Relaxed point defects in Ca5Ge2N6 (C2/c)

Each is one defect in a periodic cell, named by the atoms that it adds and removes. Nearby atoms may have rearranged, and its site needn't be the most stable one. Unless it was free, the lattice is the bulk crystal's, which may come from another functional.

One N vacancy (Ca30Ge12N35, charge +3), relaxed in r2SCAN:
77
Lattice="10.1707 0 0.089 5.0854 9.0006 0.0445 -2.2455 0 12.7919" pbc="T T T"
Ca 5.773 4.49 0.15
Ca 10.908 7.45 0.155
N 7.751 0.304 0.89
N 2.692 3.281 0.882
N 7.702 6.309 0.903
Ge 7.709 2.283 1.042
Ge 7.744 8.256 1.048
Ge 12.849 5.254 1.157
N 9.347 2.789 1.702
N 4.297 5.798 1.732
N 9.393 8.787 1.666
N 6.267 2.845 2.056
N 11.338 5.792 2.088
N 6.313 8.87 2.087
Ca 6.156 0.545 2.781
Ca 11.226 3.496 2.755
Ca 6.161 6.573 2.827
Ca 9.453 0.684 3.032
Ca 4.569 3.799 3.249
Ca 9.597 6.733 3.267
Ca 3.025 0.674 3.449
Ca 7.982 3.529 3.71
Ca 13.054 6.526 3.796
N 2.884 2.802 4.537
N 7.903 5.82 4.522
N 12.922 8.832 4.508
N 9.877 2.528 4.825
N 4.771 5.786 4.82
N 9.789 8.789 4.78
Ge 1.351 2.542 5.41
Ge 11.425 8.247 5.439
Ge 6.414 5.26 5.46
N 6.437 3.297 5.647
N 11.378 6.288 5.663
Ca 8.245 1.414 6.447
Ca 4.761 1.527 6.457
Ca 3.44 4.431 6.525
Ca 8.596 7.323 6.491
Ca 9.704 4.515 6.631
Ca 4.666 7.38 6.628
N 1.507 2.8 7.261
N 6.579 5.733 7.322
N 11.611 8.705 7.297
Ge 6.627 3.766 7.502
Ge 11.703 6.747 7.495
Ge 1.589 0.94 7.601
N 3.173 0.222 7.938
N 3.167 6.246 8.098
N 0.033 0.216 8.175
N 8.252 3.234 8.168
N 5.116 3.176 8.417
N 10.196 6.173 8.445
Ca 10.161 8.467 9.25
Ca -0.149 2.45 9.279
Ca 5.029 5.411 9.286
Ca 3.441 8.254 9.718
Ca 8.499 5.281 9.755
Ca 3.526 2.346 9.88
Ca 1.75 5.437 10.048
Ca 6.85 2.469 10.114
Ca 6.88 8.401 10.12
N 1.612 3.153 10.817
N 6.765 0.179 10.876
N 6.724 6.169 10.899
N 3.648 0.181 11.12
N 3.605 6.204 11.174
N 8.694 3.238 11.267
Ge 5.264 0.72 11.83
Ge 0.166 3.755 11.83
Ge 5.228 6.736 11.843
N 5.172 2.69 11.973
N 5.221 8.709 11.97
N 10.388 5.708 12.086
Ca 2.072 7.481 12.734
Ca 2.1 1.551 12.757
Ca 7.192 4.576 12.844
Ca 8.609 1.432 12.882

One N vacancy (Ca30Ge12N35, charge -3, atomic moments summing to 0.8 μB), loosely relaxed in r2SCAN:
77
Lattice="10.1707 0 0.089 5.0854 9.0006 0.0445 -2.2455 0 12.7919" pbc="T T T"
Ca 5.872 4.402 0.063
Ca 10.955 1.472 0.18
Ca 11 7.495 0.237
N 7.728 0.25 0.91
N 2.614 3.246 0.852
N 7.732 6.237 0.887
Ge 7.843 2.2 1.15
Ge 12.848 5.193 1.142
Ge 7.811 8.199 1.124
N 4.327 5.711 1.651
N 9.473 2.71 1.824
N 9.443 8.726 1.761
N 6.344 2.841 2.067
N 11.39 5.805 2.135
N 6.309 8.788 2.059
Ca 6.157 0.591 2.839
Ca 6.178 6.484 2.756
Ca 11.286 3.526 3.006
Ca 4.556 3.676 3.289
Ca 9.669 6.739 3.395
Ca 9.771 0.739 3.499
Ca 2.859 0.52 3.725
Ca 8.063 3.525 3.74
Ca 13.101 6.599 3.67
N 7.858 5.816 4.436
N 2.827 2.74 4.542
N 12.966 8.852 4.512
N 4.76 5.742 4.663
N 9.841 8.771 4.795
N 9.895 2.799 4.916
Ge 6.371 5.203 5.371
Ge 11.467 8.278 5.471
N 1.194 0.286 5.564
N 6.383 3.24 5.556
N 11.559 6.336 5.641
Ge 1.322 2.228 5.679
Ca 3.221 4.527 6.339
Ca 4.549 7.499 6.295
Ca 4.558 1.502 6.44
Ca 8.287 1.538 6.43
Ca 8.006 7.528 6.51
Ca 9.861 4.595 6.57
N 6.512 5.645 7.201
N 1.53 3.242 7.257
N 11.658 8.752 7.306
Ge 6.562 3.728 7.434
Ge 11.7 6.801 7.525
Ge 1.016 0.241 7.773
N 3.104 0.206 8.033
N 8.21 3.338 8.118
N 3.175 6.307 8.069
N 5.081 3.144 8.393
N 10.228 6.24 8.508
Ca -0.057 2.548 9.081
Ca 5.055 5.529 9.136
Ca 3.029 2.294 9.153
Ca 10.081 8.558 9.205
Ca 3.447 8.339 9.573
Ca 8.508 5.258 9.694
Ca 6.922 2.405 10.048
Ca 1.807 5.482 10.019
Ca 7.008 8.377 10.2
N 6.746 0.126 10.893
N 1.707 3.24 10.88
N 6.753 6.106 10.903
N 3.656 0.254 11.234
N 8.707 3.295 11.249
N 3.638 6.245 11.185
Ge 5.291 0.78 11.843
Ge 0.185 3.771 11.778
Ge 5.274 6.744 11.833
N 5.446 2.714 12.111
N 10.378 5.737 12.102
N 5.379 8.694 12.08
Ca 2.076 1.489 12.658
Ca 2.103 7.499 12.719
Ca 7.2 4.498 12.813

One N vacancy (Ca30Ge12N35, charge +1), loosely relaxed in r2SCAN:
77
Lattice="10.1707 0 0.089 5.0854 9.0006 0.0445 -2.2455 0 12.7919" pbc="T T T"
Ca 10.905 1.428 0.133
Ca 5.851 4.467 0.128
Ca 10.907 7.484 0.158
N 7.748 0.285 0.922
N 2.71 3.311 0.857
N 7.756 6.277 0.88
Ge 7.78 2.234 1.143
Ge 12.87 5.293 1.105
Ge 7.78 8.235 1.075
N 4.32 5.802 1.687
N 9.4 8.775 1.731
N 9.4 2.718 1.89
N 6.291 8.798 2.017
N 6.311 2.859 2.098
N 11.375 5.845 2.064
Ca 11.322 3.562 2.741
Ca 6.122 0.569 2.841
Ca 6.188 6.508 2.809
Ca 9.59 0.584 3.187
Ca 4.48 3.735 3.186
Ca 9.613 6.731 3.279
Ca 2.861 0.584 3.679
Ca 7.981 3.486 3.752
Ca 13.074 6.553 3.756
N 2.686 2.867 4.416
N 7.889 5.77 4.473
N 12.942 8.851 4.553
N 4.758 5.692 4.771
N 9.81 8.771 4.837
Ge 1.059 2.332 5.251
Ge 6.397 5.19 5.433
N 1.192 0.334 5.51
Ge 11.447 8.248 5.484
N 6.531 3.235 5.669
N 11.496 6.292 5.685
Ca 3.096 4.461 6.314
Ca 8.276 7.496 6.402
Ca 4.735 1.545 6.507
Ca 4.724 7.464 6.485
Ca 8.322 1.324 6.634
Ca 9.755 4.58 6.732
N 1.286 2.776 7.14
Ge 1.476 0.833 7.342
N 6.627 5.709 7.272
N 11.667 8.73 7.345
Ge 6.662 3.752 7.511
Ge 11.724 6.778 7.538
N 3.118 0.331 8.033
N 3.179 6.234 8.086
N 8.275 3.238 8.21
N 0.015 0.182 8.33
N 5.168 3.152 8.445
N 10.233 6.192 8.495
Ca -0.064 2.418 9.222
Ca 5.034 5.437 9.198
Ca 10.095 8.485 9.251
Ca 3.422 2.267 9.647
Ca 3.417 8.246 9.658
Ca 8.547 5.274 9.803
Ca 1.8 5.444 10.05
Ca 6.868 8.456 10.044
Ca 6.876 2.465 10.136
N 1.661 3.163 10.822
N 6.752 0.175 10.887
N 6.754 6.175 10.869
N 3.643 0.27 11.17
N 3.643 6.222 11.18
N 8.72 3.233 11.29
Ge 0.198 3.758 11.806
Ge 5.275 6.758 11.822
Ge 5.279 0.768 11.856
N 10.392 5.728 12.043
N 5.306 8.723 12.007
N 5.37 2.73 12.096
Ca 2.083 1.513 12.733
Ca 2.129 7.526 12.738
Ca 7.161 4.525 12.833

One N vacancy (Ca30Ge12N35, charge -1), loosely relaxed in r2SCAN:
77
Lattice="10.1707 0 0.089 5.0854 9.0006 0.0445 -2.2455 0 12.7919" pbc="T T T"
Ca 10.935 1.505 0.169
Ca 5.828 4.489 0.152
Ca 10.921 7.483 0.187
N 2.615 3.297 0.827
N 7.738 0.312 0.919
N 7.715 6.285 0.906
Ge 7.77 2.279 1.09
Ge 12.849 5.25 1.14
Ge 7.766 8.241 1.087
N 9.405 2.807 1.72
N 4.31 5.779 1.719
N 9.401 8.788 1.728
N 6.282 2.856 2.041
N 6.29 8.855 2.036
N 11.374 5.893 2.088
Ca 6.167 0.589 2.813
Ca 11.212 3.645 2.904
Ca 6.142 6.622 2.859
Ca 9.61 0.825 3.233
Ca 4.598 3.809 3.322
Ca 9.616 6.784 3.354
Ca 2.976 0.728 3.542
Ca 7.974 3.649 3.694
Ca 13.084 6.576 3.773
N 2.77 3.027 4.383
N 7.837 5.905 4.515
N 12.94 8.875 4.519
N 9.758 2.887 4.818
N 4.757 5.844 4.837
N 9.822 8.818 4.833
Ge 1.25 2.092 5.207
Ge 6.381 5.298 5.49
Ge 11.46 8.285 5.487
N 6.376 3.32 5.613
N 11.46 6.319 5.664
Ca 8.286 1.505 6.35
Ca 3.149 4.397 6.315
Ca 4.642 1.494 6.561
Ca 9.917 4.394 6.563
Ca 8.455 7.336 6.573
Ca 4.676 7.43 6.68
N 1.509 2.528 7.126
Ge 1.562 0.459 7.289
N 11.682 8.711 7.35
N 6.582 5.678 7.369
Ge 6.622 3.724 7.477
Ge 11.699 6.754 7.523
N 8.268 3.196 8.11
N 3.134 6.177 8.115
N 3.234 0.201 8.162
N 0.071 0.098 8.484
N 5.161 3.103 8.455
N 10.201 6.168 8.462
Ca -0.011 2.355 9.094
Ca 4.986 5.367 9.267
Ca 10.126 8.425 9.327
Ca 3.337 2.212 9.546
Ca 8.447 5.222 9.621
Ca 3.393 8.248 9.67
Ca 6.885 2.404 10.085
Ca 1.763 5.441 10.065
Ca 6.876 8.424 10.082
N 1.633 3.165 10.802
N 6.74 0.168 10.92
N 6.721 6.143 10.877
N 3.621 0.252 11.218
N 8.698 3.25 11.206
N 3.611 6.235 11.203
Ge 0.158 3.77 11.765
Ge 5.253 6.758 11.84
Ge 5.253 0.785 11.858
N 5.31 2.744 12.031
N 5.305 8.715 12.033
N 10.395 5.732 12.077
Ca 2.091 1.538 12.72
Ca 7.188 4.537 12.772
Ca 2.097 7.544 12.776

One N vacancy (Ca30Ge12N35, charge +2, atomic moments summing to 0.6 μB), loosely relaxed in r2SCAN:
77
Lattice="10.1707 0 0.089 5.0854 9.0006 0.0445 -2.2455 0 12.7919" pbc="T T T"
Ca 5.819 4.464 0.093
Ca 10.88 7.469 0.164
N 2.793 3.344 0.882
N 7.74 6.274 0.874
N 7.791 0.303 0.952
Ge 7.748 2.263 1.134
Ge 12.865 5.324 1.095
Ge 7.771 8.229 1.059
N 4.305 5.856 1.684
N 9.389 8.769 1.73
N 9.359 2.743 1.914
N 6.284 8.804 1.997
N 6.264 2.86 2.07
N 11.357 5.826 2.051
Ca 11.317 3.53 2.68
Ca 6.182 6.516 2.805
Ca 6.09 0.582 2.854
Ca 9.446 0.511 2.956
Ca 4.424 3.758 3.078
Ca 9.619 6.721 3.293
Ca 2.86 0.553 3.628
Ca 7.912 3.505 3.721
Ca 13.061 6.549 3.761
N 2.657 2.889 4.361
N 7.879 5.781 4.468
N 12.942 8.855 4.552
N 4.746 5.655 4.766
N 9.8 8.791 4.837
Ge 1.206 2.249 5.307
Ge 6.396 5.182 5.432
Ge 11.439 8.259 5.478
N 1.277 0.33 5.551
N 6.599 3.228 5.7
N 11.476 6.302 5.68
Ca 3.121 4.506 6.306
Ca 8.297 7.5 6.41
Ca 4.734 7.463 6.476
Ca 8.28 1.339 6.639
Ca 4.781 1.54 6.552
Ca 9.73 4.606 6.766
N 1.26 2.779 7.132
N 6.615 5.726 7.259
N 11.646 8.743 7.344
Ge 1.475 0.814 7.408
Ge 6.685 3.777 7.533
Ge 11.717 6.79 7.532
N 3.129 0.364 8.07
N 3.181 6.242 8.06
N 8.292 3.264 8.247
N 0.006 0.169 8.338
N 5.181 3.165 8.451
N 10.236 6.202 8.501
Ca 5.049 5.453 9.188
Ca -0.078 2.401 9.264
Ca 10.109 8.482 9.276
Ca 3.478 2.271 9.726
Ca 3.417 8.232 9.656
Ca 8.599 5.284 9.882
Ca 1.813 5.414 10.021
Ca 6.877 2.499 10.149
Ca 6.877 8.454 10.082
N 1.67 3.148 10.83
N 6.784 0.197 10.912
N 6.766 6.169 10.883
N 3.666 0.244 11.202
N 3.644 6.207 11.156
N 8.735 3.215 11.33
Ge 0.218 3.744 11.83
Ge 5.27 6.74 11.815
Ge 5.299 0.755 11.879
N 10.393 5.72 12.024
N 5.295 8.709 11.991
N 5.351 2.727 12.088
Ca 2.139 7.494 12.697
Ca 8.622 1.364 12.845
Ca 2.091 1.515 12.758
Ca 7.151 4.534 12.856

One N vacancy (Ca30Ge12N35, charge -2, atomic moments summing to 0.4 μB), relaxed in r2SCAN:
77
Lattice="10.1707 0 0.089 5.0854 9.0006 0.0445 -2.2455 0 12.7919" pbc="T T T"
Ca 10.961 1.498 0.204
Ca 11.031 7.503 0.241
N 2.605 3.248 0.847
N 7.765 0.259 0.9
N 7.749 6.254 0.883
Ge 7.843 2.215 1.144
Ge 12.852 5.196 1.145
Ge 7.803 8.214 1.102
N 4.33 5.714 1.658
N 9.474 2.727 1.818
N 9.428 8.748 1.75
N 6.295 8.783 2.039
N 6.342 2.839 2.062
N 11.391 5.806 2.139
Ca 6.153 0.588 2.831
Ca 6.183 6.475 2.764
Ca 11.289 3.526 3.011
Ca 4.561 3.663 3.303
Ca 9.738 0.738 3.447
Ca 9.648 6.742 3.366
Ca 2.839 0.504 3.725
Ca 8.063 3.537 3.723
Ca 13.098 6.58 3.673
N 7.859 5.814 4.452
N 12.958 8.836 4.501
N 2.826 2.716 4.57
N 4.767 5.722 4.693
N 9.825 8.763 4.802
N 9.894 2.793 4.907
Ge 6.383 5.188 5.398
Ge 11.457 8.271 5.467
N 1.161 0.275 5.628
N 6.391 3.219 5.554
Ge 1.308 2.211 5.686
N 11.574 6.331 5.659
Ca 4.475 7.501 6.249
Ca 4.536 1.533 6.398
Ca 8.294 1.527 6.363
Ca 3.185 4.526 6.358
Ca 9.839 4.608 6.535
Ca 7.983 7.532 6.515
N 6.605 5.583 7.24
N 1.511 3.19 7.281
N 11.66 8.766 7.301
Ge 6.577 3.666 7.437
Ge 11.696 6.814 7.539
Ge 0.931 0.15 7.811
N 2.98 0.198 8.092
N 8.206 3.192 8.139
N 3.171 6.331 8.089
N 5.073 3.13 8.386
N 10.214 6.25 8.505
Ca 0.013 2.636 9.067
Ca 5.06 5.533 9.114
Ca 3.057 2.302 9.189
Ca 10.073 8.593 9.182
Ca 8.477 5.255 9.641
Ca 3.529 8.356 9.586
Ca 1.796 5.536 10.05
Ca 6.85 2.486 10.098
Ca 7.046 8.356 10.22
N 6.797 0.184 10.851
N 1.722 3.266 10.876
N 6.754 6.078 10.892
N 3.694 0.255 11.232
N 8.737 3.252 11.207
N 3.645 6.279 11.172
Ge 5.328 0.788 11.835
Ge 0.191 3.775 11.775
Ge 5.288 6.737 11.825
N 5.377 8.7 12.044
N 5.443 2.727 12.11
N 10.365 5.733 12.108
Ca 2.096 1.499 12.664
Ca 3.622 4.408 12.84
Ca 7.236 4.523 12.83
Ca 2.148 7.528 12.752

One Ca vacancy (Ca29Ge12N36, charge -2), loosely relaxed in r2SCAN:
77
Lattice="10.1707 0 0.089 5.0854 9.0006 0.0445 -2.2455 0 12.7919" pbc="T T T"
Ca 5.608 4.436 0.066
Ca 10.787 7.389 0.102
Ca 4.734 7.991 0.14
N 2.862 3.482 0.902
N 7.772 0.347 0.959
N 7.851 6.28 0.96
Ge 7.691 2.317 1.052
Ge 12.876 5.436 1.057
Ge 7.708 8.26 1.081
N 4.321 6.004 1.614
N 9.331 8.822 1.734
N 9.223 2.946 1.813
N 6.167 2.844 1.989
N 11.401 5.893 2.102
N 6.258 8.714 2.129
Ca 11.223 3.531 2.715
Ca 6.091 0.569 2.788
Ca 6.172 6.478 2.833
Ca 9.503 0.792 3.049
Ca 4.352 3.754 3.027
Ca 9.518 6.683 3.14
Ca 2.873 0.524 3.666
Ca 7.924 3.53 3.72
Ca 13.106 6.639 3.713
N 2.717 2.824 4.361
N 7.86 5.796 4.544
N 12.899 8.894 4.477
N 9.799 2.717 4.796
N 4.734 5.718 4.763
N 9.796 8.697 4.817
Ge 1.262 2.209 5.344
Ge 11.45 8.226 5.448
Ge 6.347 5.188 5.461
N 1.377 0.258 5.632
N 6.405 3.243 5.692
N 11.601 6.277 5.691
Ca 3.164 4.494 6.278
Ca 8.313 1.458 6.372
Ca 8.291 7.481 6.389
Ca 9.808 4.512 6.524
Ca 4.734 1.505 6.563
Ca 4.762 7.485 6.599
N 1.5 2.736 7.184
N 6.527 5.696 7.312
N 11.642 8.734 7.294
Ge 1.573 0.795 7.46
Ge 6.662 3.73 7.532
Ge 11.758 6.785 7.541
N 3.194 0.264 8.129
N 8.326 3.238 8.104
N 3.209 6.281 8.141
N 0.101 0.176 8.43
N 5.228 3.08 8.519
N 10.258 6.159 8.458
Ca 0.001 2.481 9.182
Ca 5.004 5.351 9.266
Ca 10.105 8.418 9.256
Ca 8.54 5.231 9.71
Ca 3.517 2.262 9.839
Ca 3.536 8.259 9.839
Ca 6.967 2.304 10.138
Ca 6.883 8.394 10.096
Ca 1.738 5.563 10.158
N 6.667 0.029 10.834
N 1.691 3.218 10.89
N 6.766 6.097 10.865
N 8.763 3.25 11.121
N 3.604 0.191 11.243
N 3.68 6.157 11.225
Ge 0.14 3.723 11.841
Ge 5.269 0.675 11.877
Ge 5.325 6.643 11.89
N 5.282 2.665 11.958
N 10.2 5.693 12.015
N 5.301 8.585 11.993
Ca 7.237 4.355 12.711
Ca 1.935 1.501 12.756

One Ge vacancy (Ca30Ge11N36, charge -4), loosely relaxed in r2SCAN:
77
Lattice="10.1707 0 0.089 5.0854 9.0006 0.0445 -2.2455 0 12.7919" pbc="T T T"
Ca 5.894 4.493 0.149
Ca 10.94 7.509 0.133
Ca 11.006 1.573 0.375
N 7.659 0.249 0.78
N 2.611 3.274 0.858
N 7.713 6.312 0.884
Ge 7.84 2.189 1.091
Ge 7.795 8.277 1.117
Ge 12.83 5.204 1.203
N 4.317 5.783 1.687
N 9.46 8.74 1.704
N 9.453 2.767 1.755
N 6.328 2.792 1.995
N 6.335 8.901 2.082
N 11.36 5.823 2.152
Ca 6.172 0.561 2.821
Ca 6.119 6.663 2.878
Ca 11.277 3.497 3.308
Ca 4.68 3.789 3.286
Ca 9.593 6.751 3.299
Ca 7.998 3.56 3.697
Ca 2.855 0.665 3.803
Ca 9.873 0.729 3.806
Ca 13.086 6.539 3.774
N 3.07 2.842 4.439
N 7.807 5.852 4.429
N 12.945 8.792 4.528
N 4.76 5.819 4.792
N 9.856 8.733 4.823
N 9.648 2.74 4.904
Ge 6.373 5.262 5.448
Ge 11.475 8.222 5.507
N 6.35 3.31 5.622
N 6.356 8.931 5.576
N 11.519 6.237 5.679
Ca 4.554 1.642 6.291
Ca 3.09 4.334 6.268
Ca 8.35 1.481 6.431
Ca 8.2 7.47 6.374
Ca 4.696 7.494 6.539
Ca 10.034 4.226 6.557
Ge 1.468 0.925 7.127
N 6.581 5.681 7.331
N 11.75 8.644 7.35
N 1.591 2.79 7.539
Ge 6.617 3.72 7.472
Ge 11.699 6.689 7.538
N 3.096 0.252 7.938
N 3.142 6.165 8.14
N 8.24 3.206 8.164
N 0.003 0.224 8.29
N 5.16 3.123 8.456
N 10.222 6.195 8.541
Ca 10.052 8.549 9.116
Ca -0.067 2.399 9.212
Ca 4.976 5.391 9.228
Ca 3.195 2.304 9.323
Ca 3.309 8.284 9.474
Ca 8.42 5.262 9.566
Ca 6.833 8.465 9.898
Ca 6.865 2.449 10.123
Ca 1.754 5.456 10.078
N 6.659 0.161 10.774
N 6.713 6.196 10.836
N 1.657 3.203 10.888
N 3.558 0.28 11.088
N 3.613 6.286 11.196
N 8.692 3.291 11.252
Ge 5.196 0.798 11.743
Ge 0.161 3.793 11.81
Ge 5.26 6.825 11.818
N 5.363 2.733 12.048
N 5.332 8.765 12.045
N 10.374 5.747 12.142
Ca 2.117 1.529 12.684
Ca 2.048 7.554 12.725
Ca 7.236 4.533 12.863

One Ge vacancy (Ca30Ge11N36, charge -3, atomic moments summing to 0.7 μB), loosely relaxed in r2SCAN:
77
Lattice="10.1707 0 0.089 5.0854 9.0006 0.0445 -2.2455 0 12.7919" pbc="T T T"
Ca 5.885 4.488 0.132
Ca 10.927 7.512 0.137
Ca 10.987 1.555 0.348
N 7.651 0.261 0.797
N 2.599 3.286 0.868
N 7.725 6.309 0.871
Ge 7.834 2.195 1.105
Ge 7.794 8.27 1.108
Ge 12.833 5.227 1.188
N 4.32 5.78 1.683
N 9.444 8.756 1.718
N 9.448 2.753 1.791
N 6.346 2.818 2.038
N 6.325 8.869 2.072
N 11.369 5.838 2.153
Ca 6.163 0.565 2.823
Ca 6.152 6.605 2.849
Ca 11.304 3.521 3.156
Ca 4.626 3.776 3.251
Ca 9.608 6.764 3.306
Ca 9.878 0.672 3.736
Ca 8.008 3.501 3.726
Ca 2.845 0.661 3.789
Ca 13.096 6.554 3.773
N 2.99 2.865 4.422
N 7.845 5.797 4.433
N 12.955 8.825 4.54
N 4.771 5.78 4.777
N 9.851 8.755 4.832
N 9.755 2.75 4.903
Ge 6.386 5.228 5.436
Ge 11.475 8.246 5.508
N 6.413 3.273 5.623
N 6.333 8.966 5.569
N 11.518 6.267 5.678
Ca 4.566 1.636 6.328
Ca 3.063 4.357 6.266
Ca 8.19 7.479 6.375
Ca 8.39 1.407 6.536
Ca 4.722 7.46 6.539
Ca 10.008 4.32 6.62
Ge 1.462 0.926 7.14
N 6.587 5.668 7.315
N 11.752 8.668 7.357
N 1.549 2.799 7.513
Ge 6.629 3.709 7.476
Ge 11.707 6.716 7.539
N 3.091 0.263 7.939
N 3.144 6.161 8.129
N 8.255 3.206 8.17
N -0.017 0.227 8.274
N 5.157 3.114 8.442
N 10.217 6.205 8.52
Ca 10.047 8.555 9.136
Ca -0.068 2.395 9.236
Ca 4.981 5.386 9.225
Ca 3.186 2.313 9.324
Ca 3.31 8.276 9.495
Ca 8.432 5.267 9.591
Ca 6.829 8.467 9.902
Ca 6.858 2.449 10.128
Ca 1.748 5.463 10.078
N 6.662 0.166 10.795
N 6.712 6.195 10.83
N 1.654 3.208 10.894
N 3.558 0.288 11.089
N 3.613 6.282 11.191
N 8.685 3.284 11.261
Ge 5.192 0.802 11.757
Ge 0.154 3.795 11.815
Ge 5.259 6.824 11.81
N 5.333 8.767 12.038
N 5.362 2.74 12.064
N 10.366 5.751 12.131
Ca 2.099 1.522 12.672
Ca 2.05 7.556 12.725
Ca 7.214 4.532 12.853

One interstitial N atom (Ca30Ge12N37, charge +1, atomic moments summing to 1.3 μB), loosely relaxed in r2SCAN:
79
Lattice="10.1707 0 0.089 5.0854 9.0006 0.0445 -2.2455 0 12.7919" pbc="T T T"
Ca 0.849 1.5 0.149
Ca 10.901 7.429 0.117
N 7.687 0.24 0.85
N 2.446 3.287 0.814
N 7.698 6.221 0.897
Ge 8.03 2.084 1.041
Ge 7.744 8.181 1.078
Ge 12.842 5.216 1.155
N 5.37 2.515 1.599
N 4.324 5.68 1.728
N 9.392 8.678 1.692
N 9.482 2.7 1.854
N 11.39 5.884 2.117
N 6.293 8.811 2.055
N 6.474 2.842 2.173
Ca 6.166 0.415 2.771
Ca 6.153 6.548 2.823
Ca 11.278 3.621 2.933
Ca 9.584 6.721 3.244
Ca 9.777 0.699 3.53
Ca 4.581 3.812 3.508
Ca 2.957 0.615 3.582
Ca 8.073 3.526 3.812
Ca 13.089 6.574 3.758
N 2.808 2.866 4.492
N 7.882 5.807 4.509
N 12.948 8.856 4.523
N 4.762 5.831 4.831
N 9.84 8.764 4.779
N 9.88 2.805 4.908
N 1.299 0.309 5.541
Ge 1.34 2.277 5.451
Ge 6.39 5.279 5.471
Ge 11.462 8.246 5.471
N 6.328 3.308 5.589
N 11.517 6.29 5.676
Ca 3.212 4.492 6.437
Ca 8.331 7.484 6.371
Ca 8.331 1.408 6.496
Ca 4.687 1.517 6.474
Ca 9.771 4.567 6.55
Ca 4.675 7.503 6.565
N 1.576 2.691 7.311
N 6.596 5.697 7.334
N 11.641 8.729 7.318
Ge 1.512 0.716 7.417
Ge 6.59 3.723 7.462
Ge 11.701 6.774 7.527
N 3.137 0.171 8.051
N 8.227 3.199 8.097
N 3.155 6.254 8.119
N 0.016 0.17 8.369
N 5.111 3.138 8.423
N 10.209 6.166 8.462
Ca -0.093 2.456 9.175
Ca 4.977 5.399 9.242
Ca 10.078 8.446 9.234
Ca 3.256 2.257 9.462
Ca 8.396 5.253 9.559
Ca 3.405 8.259 9.713
Ca 6.843 2.408 10.088
Ca 1.72 5.478 10.056
Ca 6.836 8.377 10.052
N 1.618 3.197 10.831
N 6.669 0.136 10.857
N 6.712 6.124 10.879
N 3.553 0.267 11.133
N 8.67 3.257 11.168
N 3.595 6.203 11.184
Ge 5.181 0.753 11.782
Ge 0.113 3.798 11.762
Ge 5.232 6.706 11.839
N 5.24 8.664 12.01
N 5.364 2.705 12.116
N 10.39 5.74 12.105
Ca 1.936 1.444 12.616
Ca 3.509 4.454 12.821
Ca 7.191 4.508 12.764
Ca 2.072 7.519 12.771

One interstitial N atom (Ca30Ge12N37, charge +3), loosely relaxed in r2SCAN:
79
Lattice="10.1707 0 0.089 5.0854 9.0006 0.0445 -2.2455 0 12.7919" pbc="T T T"
Ca 10.917 1.576 0.241
N 7.815 0.163 0.732
N 2.489 3.372 0.827
N 8.167 6.676 1.039
Ge 7.733 2.007 1.062
Ge 7.842 8.539 1.12
Ge 12.883 5.3 1.201
N 4.607 0.387 1.512
N 4.421 5.672 1.735
N 9.169 2.79 1.832
N 1.364 0.044 2.111
N 4.81 1.569 2.136
N 5.988 2.202 2.156
N 11.454 6.039 2.151
Ca 11.668 8.782 2.711
Ca 11.16 3.632 2.878
Ca 6.194 6.657 2.872
Ca 9.505 6.573 3.24
Ca 4.585 3.738 3.406
Ca 9.825 0.694 3.632
Ca 3.033 0.788 3.729
Ca 2.943 6.332 3.837
Ca 7.921 3.364 3.851
N 2.727 3.036 4.463
N 7.876 5.703 4.498
N 9.902 8.627 4.639
N 13.071 8.688 4.595
N 9.816 2.815 4.894
N 4.824 5.8 4.86
Ge 1.304 2.385 5.439
N 1.311 0.387 5.483
Ge 6.413 5.232 5.508
Ge 11.487 8.16 5.456
N 6.316 3.27 5.655
N 11.528 6.22 5.74
Ca 8.341 7.471 6.331
Ca 4.829 1.455 6.479
Ca 3.285 4.443 6.498
Ca 9.735 4.582 6.544
Ca 4.679 7.499 6.54
Ca 8.362 1.38 6.559
Ge 1.52 0.753 7.347
N 1.561 2.723 7.306
N 11.614 8.712 7.278
N 6.675 5.686 7.375
Ge 6.597 3.717 7.503
Ge 11.711 6.744 7.556
N 3.154 0.197 7.96
N 8.215 3.166 8.152
N 3.177 6.284 8.181
N 0.038 0.198 8.328
N 5.1 3.17 8.449
N 10.214 6.167 8.501
Ca -0.091 2.492 9.177
Ca 10.085 8.469 9.17
Ca 3.219 2.309 9.321
Ca 4.987 5.425 9.317
Ca 8.375 5.259 9.53
Ca 3.422 8.307 9.654
Ca 6.884 8.318 9.872
Ca 6.821 2.427 10.081
Ca 1.717 5.586 10.064
N 6.687 0.175 10.781
N 1.603 3.326 10.793
N 3.564 0.177 11.033
N 6.756 6.184 10.959
N 8.618 3.316 11.245
N 3.702 6.316 11.334
Ge 5.176 0.693 11.715
Ge 10.249 3.884 11.868
Ge 5.341 6.877 11.948
N 5.072 2.665 12.134
N 10.475 5.803 12.138
N 5.407 8.859 12.052
Ca 2.043 1.537 12.236
Ca 3.248 4.414 12.656
Ca 8.562 7.288 12.67
Ca 2.045 7.527 12.731
Ca 6.974 4.451 12.755
